Relaxed structures: Fm-3m Pt(110) on I4/mmm Mn3Ga(001)

4 cells of Pt(110) on 3 of Mn3Ga(001), with [1-10] along [110]; the film is strained by +2.5% and −3.4% in the plane and +0.6% along its normal. The learned potential PET-MAD placed the film on the substrate, for up to three pairs of terminations. DFT then relaxed up to 6 Å on each side of the interface, with the rest of the substrate held and the rest of the film rigid, and the same atoms of each slab alone.

The interface (Ga12Mn36Pt36), relaxed in r2SCAN+rVV10:
84
Lattice="3.8025 3.8025 0 -7.605 3.8025 0 0 0 40.32" pbc="T T F"
Mn 0 0 7.356
Ga -1.901 1.901 7.356
Ga 1.901 1.901 7.356
Mn -3.803 3.803 7.356
Mn 0 3.803 7.356
Ga -1.901 5.704 7.356
Mn -3.803 1.901 9.176
Mn 0 1.901 9.176
Mn -5.704 3.803 9.176
Mn -1.901 3.803 9.176
Mn 1.901 3.803 9.176
Mn -3.802 5.704 9.176
Ga 0 0 10.995
Mn -1.901 1.901 10.995
Mn 1.901 1.901 10.995
Ga -3.803 3.803 10.995
Ga 0 3.803 10.995
Mn -1.901 5.704 10.995
Mn -3.803 1.901 12.815
Mn 0 1.901 12.815
Mn -5.704 3.803 12.815
Mn -1.901 3.803 12.815
Mn 1.901 3.803 12.815
Mn -3.802 5.704 12.815
Mn 0 0 14.635
Ga -1.901 1.901 14.635
Ga 1.901 1.901 14.635
Mn -3.803 3.803 14.635
Mn 0 3.803 14.635
Ga -1.901 5.704 14.635
Mn 0 1.901 16.428
Mn -5.714 3.807 16.429
Mn -1.892 3.798 16.429
Mn 1.901 3.803 16.431
Mn -3.807 5.714 16.425
Mn 0.004 5.694 16.425
Ga -0.02 0.019 18.218
Mn -1.888 1.888 18.246
Mn 1.886 1.915 18.245
Ga -3.803 3.803 18.182
Ga 0.018 3.784 18.218
Mn -1.902 5.704 18.211
Mn -3.827 1.927 20.049
Mn -5.683 3.778 20.047
Mn -1.924 3.828 20.048
Mn -3.781 5.678 20.05
Mn -0.001 1.901 20.336
Mn 1.9 3.803 20.333
Pt -2.147 2.148 21.98
Pt -0.243 4.047 21.967
Pt -5.462 5.456 21.98
Pt -3.563 7.36 21.968
Pt -4.755 2.853 22.383
Pt -2.853 4.752 22.386
Pt -0.003 1.9 23.614
Pt 1.898 3.801 23.613
Pt -2.484 2.477 24.681
Pt -0.576 4.372 24.688
Pt -5.13 5.122 24.681
Pt -3.235 7.029 24.689
Pt -4.758 2.848 26.048
Pt -2.857 4.75 26.048
Pt -0.006 1.897 26.199
Pt 1.896 3.799 26.2
Pt -2.382 2.373 27.51
Pt -0.481 4.274 27.51
Pt -5.234 5.225 27.51
Pt -3.333 7.126 27.51
Pt -0.005 1.898 28.881
Pt -4.758 2.849 28.881
Pt 1.896 3.8 28.881
Pt -2.857 4.75 28.881
Pt -2.381 2.374 30.263
Pt -0.48 4.275 30.263
Pt -5.233 5.226 30.263
Pt -3.331 7.127 30.263
Pt -0.002 1.896 31.775
Pt -4.755 2.846 31.775
Pt 1.899 3.797 31.775
Pt -2.854 4.747 31.775
Pt -2.376 2.372 32.943
Pt -0.475 4.273 32.943
Pt -5.228 5.224 32.943
Pt -3.327 7.125 32.943

The strained slab of Fm-3m Pt(110) alone (Pt36), relaxed in r2SCAN+rVV10:
36
Lattice="3.8025 3.8025 0 -7.605 3.8025 0 0 0 24" pbc="T T F"
Pt -2.378 2.368 6.596
Pt -0.477 4.269 6.596
Pt -5.23 5.22 6.596
Pt -3.329 7.121 6.596
Pt -0.003 1.893 7.744
Pt -4.756 2.844 7.744
Pt 1.899 3.794 7.745
Pt -2.854 4.745 7.745
Pt -2.381 2.368 9.264
Pt -0.48 4.269 9.264
Pt -5.233 5.22 9.264
Pt -3.332 7.121 9.264
Pt -0.006 1.893 10.612
Pt -4.759 2.843 10.612
Pt 1.896 3.794 10.612
Pt -2.858 4.744 10.612
Pt -2.382 2.368 12.009
Pt -0.481 4.269 12.009
Pt -5.234 5.22 12.009
Pt -3.333 7.121 12.009
Pt -0.005 1.894 13.38
Pt -4.758 2.844 13.38
Pt 1.896 3.795 13.38
Pt -2.857 4.746 13.38
Pt -2.381 2.369 14.762
Pt -0.479 4.271 14.762
Pt -5.233 5.221 14.762
Pt -3.331 7.123 14.762
Pt -0.002 1.891 16.274
Pt -4.755 2.842 16.274
Pt 1.899 3.792 16.274
Pt -2.854 4.743 16.274
Pt -2.376 2.367 17.441
Pt -0.475 4.269 17.441
Pt -5.228 5.219 17.441
Pt -3.327 7.12 17.441
